Relaxed structures from a DFT study of an O vacancy in a stack of amorphous Al2O3 between TiN(001) electrodes with 5.2 more O per nm²

They can include metastable forms and reference structures, such as a clean host or a free molecule. Learned potentials proposed many of the starting structures, and made any amorphous part.

A periodic cell (Al68N65O113Ti65), relaxed in r2SCAN:
311
Lattice="10.79 0 0 0 10.79 0 0.1492 -0.0123 27.499" pbc="T T T"
Ti 6.344 5.877 0.036
N 0.988 0.499 0.139
Ti 8.848 4.112 0.087
N 0.194 4.594 0.129
Ti 2.343 4.999 0.146
N 4.346 5.432 0.1
N 8.509 6.337 0.101
Ti 10.657 6.826 0.115
N 7.652 10.436 0.141
N 5.167 1.29 0.166
N 9.323 2.136 0.15
N 2.694 2.942 0.179
N 6.813 3.796 0.161
N 5.991 7.941 0.209
Ti 8.097 8.437 0.201
N 10.142 8.816 0.171
N 3.519 9.592 0.222
N 1.854 7.138 0.253
N 9.728 0.076 2.212
Ti 0.998 0.496 2.249
N 3.09 0.89 2.221
Ti 5.164 1.315 2.239
N 7.233 1.724 2.212
Ti 9.318 2.112 2.24
N 0.605 2.548 2.188
N 4.748 3.375 2.245
Ti 6.786 3.765 2.242
N 8.894 4.205 2.16
Ti 0.199 4.591 2.22
N 2.268 5.033 2.218
N 6.409 5.872 2.177
Ti 8.479 6.284 2.215
N 10.565 6.713 2.2
N 3.923 7.53 2.224
N 8.068 8.38 2.184
N 1.434 9.215 2.225
N 5.579 10.03 2.219
Ti 2.71 2.935 2.254
Ti 4.352 5.432 2.261
Ti 1.874 7.15 2.28
Ti 5.947 7.963 2.252
Ti 10.166 8.841 2.271
Ti 3.502 9.629 2.263
Ti 7.65 10.478 2.251
Ti 9.724 0.077 4.346
N 1.008 0.483 4.344
N 5.163 1.31 4.346
N 9.31 2.141 4.34
N 6.816 3.801 4.349
Ti 8.894 4.221 4.321
N 0.181 4.634 4.338
Ti 2.255 5.045 4.325
Ti 6.404 5.87 4.326
N 8.48 6.293 4.335
Ti 10.556 6.708 4.313
N 5.99 7.952 4.35
Ti 8.069 8.373 4.291
Ti 3.088 0.891 4.37
Ti 7.236 1.727 4.359
Ti 0.598 2.559 4.365
N 2.672 2.969 4.351
Ti 4.747 3.382 4.388
N 4.331 5.457 4.368
N 1.838 7.124 4.366
Ti 3.91 7.536 4.377
N 10.141 8.79 4.363
Ti 1.419 9.2 4.35
N 3.499 9.611 4.354
Ti 5.576 10.029 4.365
N 7.652 10.447 4.352
Ti 0.999 0.465 6.449
Ti 5.161 1.297 6.443
Ti 9.321 2.127 6.448
Ti 2.657 2.973 6.447
Ti 0.167 4.663 6.439
Ti 8.499 6.332 6.441
Ti 6.012 7.963 6.435
Ti 3.491 9.607 6.44
Ti 7.666 10.434 6.447
N 9.725 0.067 6.474
N 3.079 0.894 6.502
N 7.239 1.723 6.494
N 0.591 2.568 6.502
N 4.738 3.386 6.518
Ti 6.82 3.809 6.467
N 8.895 4.228 6.49
N 2.241 5.052 6.5
Ti 4.315 5.471 6.485
N 6.408 5.883 6.487
N 10.539 6.717 6.46
Ti 1.792 7.13 6.47
N 3.913 7.54 6.511
N 8.063 8.376 6.48
Ti 10.123 8.785 6.479
N 1.412 9.197 6.486
N 5.577 10.024 6.492
N 1.034 0.491 8.5
N 5.145 1.308 8.507
N 9.319 2.153 8.491
N 2.66 2.962 8.526
N 6.821 3.794 8.523
N 4.328 5.477 8.537
N 8.456 6.331 8.512
N 1.796 7.117 8.501
N 6.012 7.958 8.524
N 10.101 8.793 8.539
N 3.497 9.606 8.513
N 7.655 10.444 8.546
N 0.151 4.672 8.578
Ti 3.071 0.865 8.698
Ti 7.244 1.679 8.698
Ti 0.619 2.555 8.688
Ti 4.677 3.322 8.666
Ti 8.916 4.211 8.654
Ti 6.47 5.934 8.702
Ti 3.928 7.581 8.666
Ti 5.557 10.027 8.746
Ti 2.172 5.093 8.755
Ti 1.418 9.18 8.811
Ti 9.773 0.093 8.875
Ti 8.014 8.436 8.889
Ti 10.447 6.76 8.986
O 7.174 1.917 10.497
O 2.517 5.165 10.536
O 6.294 5.586 10.513
O 3.935 7.313 10.548
O 1.57 9 10.521
O 9.993 0.175 10.558
O 3.118 0.92 10.614
O 0.593 2.623 10.609
O 4.842 3.594 10.554
O 8.646 4.128 10.551
O 5.527 9.969 10.563
O 10.129 6.907 10.707
Al 6.776 3.772 10.837
Al 4.421 5.532 10.793
O 7.886 8.533 10.809
Al 10.01 3.457 11.477
Al 1.982 1.901 11.647
Al 2.65 8.11 11.557
Al 4.387 0.153 11.735
Al 9.247 7.97 11.835
Al 6.833 9.638 11.948
Al 7.322 1.483 12.273
O 2.635 3.384 12.33
Al 1.886 5.024 12.264
Al 10.087 0.102 12.369
O 9.116 2.254 12.439
O 0.129 4.593 12.445
O 3.585 9.399 12.363
O 8.26 10.674 12.406
O 6.405 3.113 12.528
O 4.478 5.249 12.545
O 1.966 6.825 12.54
O 10.43 9.114 12.528
O 5.976 0.312 12.591
O 1.023 0.864 12.689
Al 4.51 3.34 12.659
O 4.026 1.506 12.91
O 6.041 8.545 13.213
O 8.618 7.781 13.518
Al 4.393 8.752 13.791
Al 10.411 8.376 14.147
Al 9.33 2.475 14.189
O 10.014 0.602 14.252
O 8.962 4.257 14.328
Al 10.761 4.693 14.314
O 1.879 4.985 14.253
Al 4.811 5.617 14.349
O 10.704 6.595 14.447
Al 1.962 6.868 14.424
O 3.824 7.188 14.392
Al 0.954 1.204 14.484
O 4.361 3.823 14.491
O 6.564 6.109 14.496
Al 7.11 7.936 14.503
O 1.459 8.629 14.458
Al 4.094 1.021 14.627
O 0.241 2.864 14.588
O 2.578 1.854 14.874
O 3.864 10.039 14.947
O 7.96 1.646 14.968
Al 2.67 3.576 14.998
Al 7.833 5.167 15.284
O 7.355 9.711 15.286
Al 8.771 10.74 15.328
O 9.845 9.166 15.637
Al 2.289 9.527 15.677
O 1.288 0.129 15.943
O 5.206 1.488 15.933
Al 6.736 2.317 15.967
O 1.574 6.761 16.227
O 6.126 7.928 16.228
O 6.97 4.007 16.288
O 10.657 4.775 16.335
O 8.693 6.385 16.331
Al 10.553 6.515 16.255
O 4.458 5.571 16.382
O 2.303 3.654 16.791
Al 6.897 9.363 16.957
O 8.838 0.181 17.178
Al 5.464 6.681 17.222
O 2.715 8.813 17.277
O 10.767 2.02 17.421
Al 0.601 3.667 17.406
Al 9.818 9.402 17.395
Al 1.349 0.813 17.605
Al 3.597 4.58 17.558
O 6.95 1.943 17.735
O 10.612 7.688 17.74
O 3.247 0.912 17.826
Al 5.112 1.406 17.825
Al 1.832 7.293 17.85
O 8.184 8.565 17.943
Al 8.23 6.782 17.994
O 5.627 10.176 17.951
Al 9.043 1.729 18.194
O 4.829 3.415 18.186
Al 6.854 3.858 18.174
O 6.745 5.852 18.165
Al 4.108 9.233 18.232
O 0.401 10.197 18.265
O 8.711 3.561 18.403
O 2.598 5.762 18.442
O 4.73 7.589 18.559
O 0.406 3.969 19.212
O 9.289 6.259 19.437
Al 3.24 1.09 19.625
O 1.434 1.281 19.554
Al 10.449 7.667 19.561
O 5.073 1.212 19.693
Al 9.524 4.457 19.671
O 1.366 7.416 19.693
O 3.679 9.956 19.791
O 6.593 3.791 19.934
O 9.528 1.193 19.952
Al 0.28 10.708 19.961
Al 4.815 3.56 20.222
O 4.334 5.33 20.164
Al 2.679 6.179 20.218
Al 5.184 6.925 20.243
O 9.829 9.231 20.176
O 3.179 2.792 20.306
Al 5.627 10.314 20.276
Al 1.48 3.227 20.476
O 6.212 8.525 20.496
O 3.621 7.546 21.077
O 7.11 0.161 21.212
O 1.727 5.008 21.177
O 1.48 10.032 21.218
O 8.941 3.866 21.269
O 6.583 6.17 21.308
Al 8.696 10.094 21.305
Al 3.218 9.262 21.467
Al 6.943 4.353 21.567
Al 9.645 2.106 21.657
O 0.561 2.588 21.864
Al 6.979 7.764 21.896
O 4.794 10.167 21.921
O 5.38 3.431 22.011
O 9.905 0.251 22.231
O 8.474 8.6 22.311
Al 5.945 0.448 22.705
Al 0.699 10.351 22.778
Al 1.709 5.037 22.892
O 7.33 4.578 23.31
O 2.813 9.449 23.318
O 9.073 2.418 23.398
O 2.654 3.571 23.396
O 0.247 8.718 23.438
O 4.607 1.385 23.461
O 1.567 0.885 23.595
Al 4.481 3.313 23.594
O 2.193 6.576 23.627
O 6.347 7.677 23.552
Al 1.117 2.615 23.708
Al 9.084 4.332 23.67
O 0.234 4.418 23.698
O 9.109 6.271 23.72
Al 9.462 7.981 23.689
O 7.286 10.663 23.779
O 4.688 5.245 23.892
Al 3.234 0.325 24.009
Al 6.312 5.88 24.015
Al 1.839 8.23 24.196
Al 8.489 1.097 24.485
Al 6.935 9.036 24.604
Al 3.413 5.955 24.835
O 8.46 8.274 25.219
O 9.691 0.217 25.433
O 4.803 3.262 25.427
O 0.742 2.804 25.523
O 7.421 1.837 25.631
O 9.24 4.443 25.556
Al 0.384 4.694 25.598
O 6.951 6.006 25.638
Al 8.777 6.295 25.59
O 3.885 7.422 25.608
O 5.728 9.699 25.635
O 3.264 0.66 25.689
O 2.205 5.054 25.731
O 10.657 6.51 25.748
O 1.596 9.014 25.704
Ti 4.897 3.323 27.15
Ti 9.86 0.075 27.212
Ti 3.27 0.861 27.406
Ti 7.347 1.699 27.372
Ti 0.784 2.458 27.375
Ti 4.035 7.56 27.406
Ti 1.578 9.224 27.435
Ti 5.706 9.982 27.384

A periodic cell (Al68N65O113Ti65), relaxed in HSE06:
311
Lattice="10.79 0 0 0 10.79 0 0.1492 -0.0123 27.499" pbc="T T T"
Ti 8.861 4.076 0.118
N 4.351 5.42 0.138
Ti 6.348 5.891 0.071
N 8.507 6.346 0.142
N 0.996 0.496 0.167
N 5.168 1.289 0.194
N 9.324 2.137 0.175
N 2.703 2.942 0.207
N 6.828 3.797 0.197
N 0.2 4.591 0.164
Ti 2.342 5.002 0.175
Ti 10.663 6.814 0.153
N 6 7.932 0.242
Ti 8.098 8.447 0.242
N 10.14 8.797 0.21
N 3.515 9.599 0.248
N 7.657 10.426 0.178
N 1.846 7.135 0.286
N 9.729 0.074 2.207
N 3.095 0.889 2.233
N 7.239 1.716 2.224
N 0.607 2.547 2.201
N 4.752 3.365 2.241
N 8.9 4.205 2.168
N 2.273 5.026 2.229
N 6.41 5.871 2.181
Ti 8.462 6.297 2.248
N 10.569 6.709 2.219
N 3.921 7.526 2.233
N 8.071 8.374 2.197
N 1.44 9.216 2.226
N 5.58 10.02 2.241
Ti 0.977 0.481 2.264
Ti 5.188 1.339 2.256
Ti 9.301 2.081 2.278
Ti 2.744 2.912 2.279
Ti 6.759 3.78 2.263
Ti 0.214 4.578 2.262
Ti 4.37 5.399 2.291
Ti 1.895 7.164 2.308
Ti 5.926 7.934 2.286
Ti 10.196 8.867 2.298
Ti 3.467 9.651 2.287
Ti 7.684 10.458 2.279
Ti 9.719 0.102 4.343
N 1.016 0.481 4.347
N 5.16 1.304 4.343
N 9.316 2.137 4.344
N 2.671 2.965 4.347
Ti 8.939 4.207 4.326
N 0.185 4.63 4.342
Ti 2.215 5.059 4.329
Ti 6.427 5.869 4.318
N 8.483 6.287 4.342
Ti 10.542 6.654 4.316
Ti 8.043 8.38 4.296
Ti 3.107 0.857 4.376
Ti 7.226 1.71 4.358
Ti 0.609 2.597 4.365
Ti 4.728 3.356 4.396
N 6.823 3.79 4.352
N 4.331 5.456 4.374
N 1.836 7.122 4.369
Ti 3.936 7.566 4.377
N 5.997 7.95 4.352
N 10.138 8.783 4.362
Ti 1.439 9.172 4.35
N 3.5 9.602 4.355
Ti 5.566 10.031 4.367
N 7.652 10.45 4.361
Ti 0.967 0.443 6.437
Ti 5.187 1.332 6.423
Ti 9.299 2.104 6.423
Ti 2.688 2.958 6.423
Ti 0.177 4.661 6.407
Ti 8.492 6.347 6.421
N 10.54 6.709 6.45
Ti 5.994 7.925 6.409
Ti 3.455 9.621 6.417
Ti 7.707 10.407 6.43
N 9.724 0.064 6.475
N 3.079 0.889 6.494
N 7.242 1.712 6.486
N 0.593 2.562 6.491
N 4.737 3.377 6.52
Ti 6.788 3.832 6.455
N 8.902 4.224 6.481
N 2.237 5.045 6.493
Ti 4.328 5.434 6.474
N 6.412 5.887 6.484
Ti 1.801 7.136 6.455
N 3.914 7.539 6.503
N 8.057 8.373 6.477
Ti 10.146 8.793 6.464
N 1.417 9.195 6.483
N 5.577 10.018 6.472
N 1.037 0.481 8.47
N 5.143 1.313 8.478
N 9.319 2.144 8.461
N 2.666 2.956 8.499
N 6.822 3.795 8.49
N 4.329 5.471 8.505
N 8.451 6.331 8.482
N 1.793 7.116 8.468
N 6.009 7.947 8.499
N 10.109 8.794 8.51
N 3.49 9.601 8.485
N 7.661 10.446 8.516
Ti 4.652 3.303 8.642
Ti 8.943 4.188 8.626
N 0.15 4.672 8.556
Ti 3.953 7.592 8.64
Ti 3.067 0.846 8.669
Ti 7.244 1.663 8.664
Ti 0.623 2.575 8.663
Ti 2.154 5.097 8.727
Ti 6.489 5.934 8.682
Ti 5.551 10.022 8.71
Ti 1.427 9.155 8.789
Ti 9.789 0.101 8.855
Ti 10.425 6.752 8.949
Ti 7.989 8.448 8.856
O 7.178 1.914 10.447
O 9.996 0.173 10.526
O 4.836 3.592 10.502
O 8.657 4.116 10.506
O 2.505 5.163 10.497
O 6.294 5.579 10.471
O 3.936 7.302 10.505
O 1.582 8.979 10.485
O 5.519 9.966 10.518
O 3.112 0.918 10.582
O 0.592 2.624 10.575
Al 4.414 5.516 10.745
O 10.112 6.923 10.657
Al 6.772 3.764 10.778
O 7.881 8.541 10.772
Al 10.01 3.452 11.454
Al 2.659 8.093 11.525
Al 1.981 1.9 11.621
Al 4.382 0.148 11.701
Al 9.245 7.988 11.799
Al 6.826 9.645 11.91
Al 7.316 1.486 12.223
Al 1.889 5.019 12.237
Al 10.077 0.11 12.346
O 2.641 3.383 12.294
O 3.589 9.387 12.329
O 9.106 2.26 12.417
O 0.132 4.583 12.426
O 8.254 10.682 12.367
O 5.972 0.319 12.536
O 6.395 3.109 12.47
O 4.478 5.244 12.502
O 1.971 6.817 12.517
O 10.425 9.122 12.508
Al 4.508 3.34 12.63
O 1.009 0.881 12.669
O 4.019 1.499 12.888
O 6.043 8.559 13.196
O 8.62 7.788 13.487
Al 4.389 8.754 13.764
Al 10.402 8.379 14.126
O 10.005 0.603 14.231
Al 9.314 2.477 14.169
O 1.875 4.981 14.234
O 8.959 4.26 14.317
Al 10.759 4.686 14.296
Al 4.816 5.624 14.306
O 10.706 6.593 14.43
Al 1.956 6.867 14.402
O 3.824 7.186 14.36
O 1.455 8.626 14.442
Al 0.943 1.213 14.468
O 4.363 3.836 14.459
O 6.57 6.105 14.467
Al 7.114 7.935 14.475
Al 4.077 1.024 14.606
O 0.22 2.862 14.579
O 2.568 1.871 14.85
O 3.849 10.04 14.916
O 7.956 1.65 14.967
Al 2.683 3.589 14.989
Al 7.829 5.164 15.276
O 7.363 9.708 15.275
Al 8.77 10.748 15.32
O 9.846 9.174 15.62
Al 2.285 9.522 15.664
O 1.296 0.134 15.934
O 5.191 1.494 15.909
Al 6.726 2.315 15.964
Al 10.555 6.513 16.236
O 1.571 6.771 16.212
O 6.138 7.909 16.204
O 6.973 4.004 16.283
O 10.665 4.775 16.335
O 8.698 6.383 16.309
O 4.462 5.579 16.372
O 2.316 3.667 16.781
Al 6.885 9.345 16.93
O 8.856 0.199 17.168
Al 5.474 6.677 17.217
O 2.717 8.817 17.274
O 10.799 2.025 17.434
Al 0.62 3.675 17.406
Al 9.812 9.406 17.376
Al 1.358 0.799 17.607
Al 3.605 4.595 17.551
O 6.911 1.94 17.724
O 10.601 7.69 17.723
O 3.251 0.901 17.825
Al 5.125 1.347 17.806
Al 1.828 7.298 17.837
O 8.18 8.569 17.925
O 5.602 10.178 17.872
Al 8.237 6.78 17.97
O 6.758 5.849 18.149
Al 9.096 1.722 18.202
O 4.827 3.449 18.209
Al 6.836 3.84 18.176
Al 4.109 9.239 18.235
O 0.39 10.194 18.265
O 8.705 3.527 18.409
O 2.603 5.776 18.437
O 4.753 7.6 18.558
O 0.409 3.97 19.219
O 9.289 6.25 19.416
Al 10.435 7.671 19.542
Al 3.251 1.106 19.615
O 1.449 1.26 19.559
O 5.08 1.187 19.682
Al 9.514 4.444 19.665
O 1.35 7.414 19.674
O 3.693 9.954 19.805
O 6.587 3.814 19.945
O 9.543 1.183 19.967
Al 0.28 10.703 19.965
Al 4.805 3.603 20.221
O 4.321 5.362 20.181
Al 2.667 6.195 20.215
O 9.823 9.228 20.189
O 3.181 2.801 20.303
Al 5.169 6.95 20.257
Al 5.601 10.322 20.341
Al 1.485 3.249 20.494
O 6.186 8.546 20.535
O 3.597 7.565 21.08
O 1.73 5.025 21.198
O 1.47 10.027 21.23
O 7.098 0.155 21.262
O 8.94 3.853 21.265
O 6.57 6.192 21.323
Al 8.7 10.098 21.328
Al 3.197 9.275 21.479
Al 6.93 4.373 21.579
Al 9.655 2.117 21.677
O 0.569 2.607 21.881
Al 6.965 7.778 21.925
O 5.365 3.464 22.023
O 4.764 10.189 21.968
O 9.908 0.258 22.251
O 8.468 8.602 22.332
Al 5.944 0.444 22.755
Al 0.706 10.355 22.795
Al 1.712 5.049 22.915
O 7.337 4.595 23.32
O 2.776 9.468 23.336
O 9.08 2.426 23.428
O 2.655 3.589 23.426
O 4.614 1.402 23.494
O 0.231 8.727 23.465
O 1.565 0.904 23.609
Al 4.485 3.332 23.62
O 6.356 7.683 23.588
Al 1.116 2.633 23.737
Al 9.084 4.336 23.715
O 0.239 4.426 23.73
O 2.196 6.584 23.665
Al 9.448 7.984 23.717
O 9.114 6.273 23.767
O 7.284 10.667 23.825
O 4.697 5.253 23.934
Al 3.227 0.345 24.029
Al 6.323 5.887 24.053
Al 1.817 8.238 24.217
Al 8.495 1.104 24.527
Al 6.94 9.038 24.65
Al 3.416 5.959 24.874
O 8.463 8.276 25.252
O 9.689 0.231 25.486
O 4.801 3.27 25.469
O 0.748 2.814 25.561
O 9.244 4.442 25.599
Al 0.389 4.697 25.632
Al 8.783 6.297 25.633
O 3.262 0.657 25.714
O 7.43 1.835 25.68
O 6.958 6.003 25.677
O 3.905 7.405 25.665
O 1.597 8.994 25.739
O 5.748 9.691 25.696
O 2.208 5.061 25.774
O 10.658 6.504 25.798
Ti 4.897 3.318 27.177
Ti 9.863 0.097 27.254
Ti 3.272 0.849 27.422
Ti 7.355 1.681 27.408
Ti 0.79 2.472 27.408
Ti 4.039 7.553 27.449
Ti 5.703 9.967 27.436
Ti 1.592 9.217 27.458

A periodic cell (Al68N65O113Ti65), relaxed in HSE06:
311
Lattice="10.79 0 0 0 10.79 0 0.1492 -0.0123 27.499" pbc="T T T"
Ti 8.83 4.132 0.052
N 0.174 4.6 0.139
Ti 2.301 5.014 0.094
N 4.323 5.446 0.134
Ti 10.617 6.828 0.121
Ti 8.063 8.472 0.091
N 0.972 0.529 0.154
N 5.151 1.307 0.173
N 9.303 2.172 0.155
N 2.67 2.973 0.17
N 6.814 3.815 0.166
N 8.473 6.344 0.151
N 5.941 7.936 0.22
N 10.117 8.818 0.21
N 3.486 9.608 0.222
N 7.63 10.443 0.172
N 1.824 7.143 0.265
N 8.876 4.23 2.147
N 9.704 0.092 2.185
Ti 0.942 0.523 2.248
N 3.074 0.909 2.22
Ti 5.175 1.359 2.231
N 7.215 1.734 2.207
Ti 9.275 2.089 2.247
N 0.583 2.569 2.194
N 4.733 3.382 2.221
Ti 6.74 3.813 2.24
Ti 0.185 4.574 2.241
N 2.248 5.042 2.197
N 6.385 5.89 2.166
Ti 8.428 6.342 2.232
N 10.543 6.723 2.205
N 3.894 7.542 2.229
N 8.04 8.389 2.188
N 1.416 9.23 2.221
N 5.553 10.034 2.226
Ti 2.718 2.955 2.254
Ti 4.344 5.427 2.268
Ti 1.888 7.15 2.281
Ti 5.898 7.935 2.252
Ti 10.157 8.891 2.281
Ti 3.449 9.652 2.262
Ti 7.671 10.455 2.259
Ti 9.706 0.108 4.331
N 0.998 0.496 4.332
N 5.142 1.32 4.322
Ti 7.203 1.735 4.344
N 9.298 2.155 4.322
Ti 0.588 2.615 4.348
N 2.649 2.981 4.329
N 6.805 3.806 4.331
Ti 8.923 4.234 4.315
N 0.166 4.647 4.321
Ti 2.186 5.08 4.319
Ti 6.421 5.878 4.319
N 8.462 6.304 4.321
Ti 10.511 6.672 4.3
N 1.816 7.137 4.35
N 5.978 7.964 4.333
Ti 8.021 8.383 4.307
N 10.116 8.796 4.347
Ti 1.431 9.183 4.336
N 3.481 9.616 4.335
Ti 5.535 10.053 4.344
N 7.631 10.464 4.339
Ti 3.094 0.864 4.355
Ti 4.713 3.364 4.372
N 4.312 5.472 4.351
Ti 3.917 7.591 4.371
Ti 0.944 0.465 6.421
Ti 5.177 1.34 6.401
Ti 9.285 2.103 6.408
Ti 2.673 2.984 6.407
Ti 6.773 3.85 6.435
Ti 0.165 4.665 6.392
Ti 8.474 6.372 6.404
N 10.526 6.722 6.432
Ti 1.788 7.14 6.441
Ti 5.974 7.94 6.401
Ti 3.438 9.626 6.4
Ti 7.7 10.412 6.411
N 9.71 0.076 6.47
N 3.066 0.903 6.477
N 7.227 1.726 6.468
N 0.577 2.575 6.477
N 4.725 3.389 6.497
N 8.886 4.237 6.464
N 2.22 5.058 6.478
Ti 4.31 5.454 6.457
N 6.399 5.902 6.475
N 3.895 7.552 6.493
N 8.045 8.385 6.476
Ti 10.133 8.82 6.452
N 1.402 9.208 6.47
N 5.561 10.031 6.453
N 9.313 2.154 8.449
N 1.026 0.496 8.465
N 5.133 1.319 8.462
N 2.652 2.965 8.479
N 6.819 3.809 8.463
N 0.138 4.679 8.54
N 4.312 5.485 8.493
N 8.443 6.343 8.479
N 1.781 7.127 8.454
N 5.995 7.961 8.484
N 10.095 8.806 8.511
N 3.477 9.612 8.475
N 7.649 10.457 8.513
Ti 7.239 1.674 8.643
Ti 4.649 3.304 8.624
Ti 8.93 4.205 8.621
Ti 3.938 7.609 8.634
Ti 3.056 0.854 8.664
Ti 0.608 2.582 8.659
Ti 2.139 5.113 8.722
Ti 6.485 5.94 8.663
Ti 5.537 10.04 8.715
Ti 7.984 8.459 8.848
Ti 1.418 9.165 8.791
Ti 9.785 0.106 8.874
Ti 10.409 6.764 8.951
O 7.187 1.935 10.42
O 4.845 3.598 10.445
O 6.29 5.586 10.446
O 10.014 0.174 10.538
O 8.659 4.125 10.502
O 2.48 5.175 10.48
O 3.921 7.305 10.488
O 1.586 8.968 10.482
O 5.498 9.947 10.501
O 3.112 0.927 10.582
O 0.575 2.635 10.562
Al 4.397 5.508 10.686
O 10.104 6.925 10.656
Al 6.763 3.774 10.769
O 7.878 8.539 10.762
Al 10.005 3.463 11.476
Al 2.657 8.085 11.543
Al 1.97 1.917 11.604
Al 4.364 0.157 11.723
Al 9.239 7.99 11.811
Al 6.829 9.651 11.906
Al 7.329 1.489 12.191
O 2.685 3.384 12.224
Al 1.915 4.998 12.268
O 3.595 9.381 12.329
O 8.26 10.68 12.342
Al 10.09 0.093 12.382
O 9.085 2.266 12.423
O 6.378 3.11 12.445
O 4.481 5.243 12.435
O 5.98 0.344 12.466
O 0.165 4.554 12.455
O 1.99 6.793 12.53
O 10.433 9.105 12.515
O 1.023 0.915 12.68
Al 4.496 3.325 12.673
O 4.019 1.491 12.941
O 6.049 8.592 13.214
O 8.617 7.789 13.492
Al 4.391 8.78 13.786
Al 10.416 8.348 14.144
O 10.026 0.562 14.237
Al 9.286 2.466 14.182
Al 4.856 5.669 14.158
O 8.95 4.257 14.311
Al 10.783 4.648 14.342
O 1.923 4.962 14.3
O 10.709 6.555 14.435
Al 1.956 6.86 14.424
O 3.85 7.181 14.355
O 1.474 8.631 14.403
Al 0.979 1.29 14.479
O 4.434 3.922 14.463
O 6.567 6.124 14.469
Al 7.125 7.969 14.503
O 0.159 2.847 14.602
Al 4.022 1.075 14.671
O 2.583 2.052 14.905
O 3.836 10.078 14.902
O 7.99 1.614 15.022
Al 2.844 3.745 15.264
Al 7.817 5.15 15.271
O 7.409 9.703 15.317
Al 8.843 10.717 15.396
Al 2.269 9.544 15.643
O 9.876 9.094 15.671
O 1.352 0.204 15.887
O 5.194 1.514 15.924
Al 6.749 2.287 15.991
O 1.523 6.862 16.209
O 6.1 7.938 16.19
O 6.964 3.988 16.276
O 8.688 6.345 16.303
Al 10.544 6.463 16.263
O 10.71 4.729 16.362
O 4.339 5.54 16.559
O 2.354 3.722 17.017
Al 6.889 9.341 16.968
O 8.906 0.131 17.242
Al 5.451 6.666 17.18
O 2.799 8.833 17.208
Al 9.797 9.273 17.448
Al 0.62 3.647 17.512
Al 1.33 0.706 17.639
O 10.816 1.978 17.572
O 6.941 1.916 17.744
O 3.281 0.893 17.821
Al 5.085 1.442 17.827
Al 1.729 7.447 17.818
O 10.515 7.484 17.846
Al 3.592 4.703 17.92
O 8.153 8.519 17.946
Al 8.27 6.74 17.984
O 0.557 9.896 18.027
O 5.656 10.199 17.971
O 6.746 5.856 18.134
O 4.85 3.348 18.204
Al 6.851 3.847 18.158
Al 4.146 9.248 18.223
Al 9.026 1.683 18.284
O 8.713 3.531 18.387
O 2.338 5.918 18.52
O 4.734 7.594 18.518
O 0.373 3.97 19.326
O 1.471 0.732 19.539
O 9.191 6.171 19.483
Al 3.196 1.045 19.614
Al 9.45 4.401 19.706
O 1.404 7.87 19.652
O 5.019 1.268 19.756
O 4.284 5.286 19.831
Al 10.415 7.476 19.789
Al 0.934 9.821 19.787
O 3.729 9.911 19.822
O 6.603 3.808 19.92
O 9.189 1.233 20.052
Al 5.241 6.909 20.141
O 9.988 9.233 20.074
O 3.045 2.794 20.206
Al 4.838 3.382 20.16
Al 2.718 6.301 20.206
Al 5.622 10.319 20.285
O 6.179 8.531 20.424
Al 1.508 3.511 20.652
Al 8.822 10.34 21.03
O 3.715 7.489 21.104
O 7.088 0.146 21.221
O 1.767 5.2 21.235
O 8.902 3.892 21.326
O 6.519 6.207 21.295
O 1.657 9.817 21.422
Al 6.891 4.393 21.552
Al 3.366 9.196 21.628
Al 9.63 2.127 21.664
Al 6.978 7.849 21.835
O 0.548 2.681 21.869
O 5.332 3.466 21.946
O 8.522 8.65 22.012
O 4.861 10.128 21.959
O 9.884 0.335 22.26
Al 0.836 5.851 22.57
Al 6.023 0.395 22.726
Al 0.658 10.466 22.744
Al 9.822 7.707 22.78
O 7.286 4.632 23.298
O 9.023 2.447 23.422
O 1.613 0.942 23.545
O 4.722 1.38 23.479
O 2.764 3.513 23.489
O 6.435 7.742 23.539
O 0.219 8.878 23.473
O 3.003 9.458 23.489
Al 1.23 2.744 23.636
Al 4.5 3.329 23.566
O 0.147 4.549 23.65
O 2.01 6.727 23.611
Al 9.009 4.319 23.677
O 9.017 6.43 23.733
O 4.69 5.284 23.837
O 7.334 10.624 23.831
Al 3.28 0.4 24.008
Al 6.29 5.953 23.996
Al 1.793 8.384 24.217
Al 8.527 1.075 24.472
Al 3.24 5.857 24.592
Al 6.972 9.043 24.672
O 9.706 0.255 25.506
O 0.695 2.871 25.488
O 4.868 3.314 25.453
Al 0.335 4.75 25.535
Al 8.76 6.47 25.531
O 9.197 4.516 25.563
O 6.911 6.01 25.648
O 3.811 7.257 25.577
O 3.247 0.748 25.702
O 7.45 1.799 25.656
O 2.141 5.084 25.735
O 8.234 8.277 25.664
O 5.705 9.7 25.672
O 10.623 6.539 25.797
O 1.568 9.057 25.773
Ti 4.89 3.351 27.143
Ti 9.858 0.105 27.246
Ti 0.756 2.514 27.304
Ti 3.993 7.52 27.3
Ti 3.239 0.89 27.399
Ti 7.335 1.697 27.366
Ti 5.651 9.977 27.394
Ti 6.494 5.907 27.487
Ti 1.569 9.244 27.471
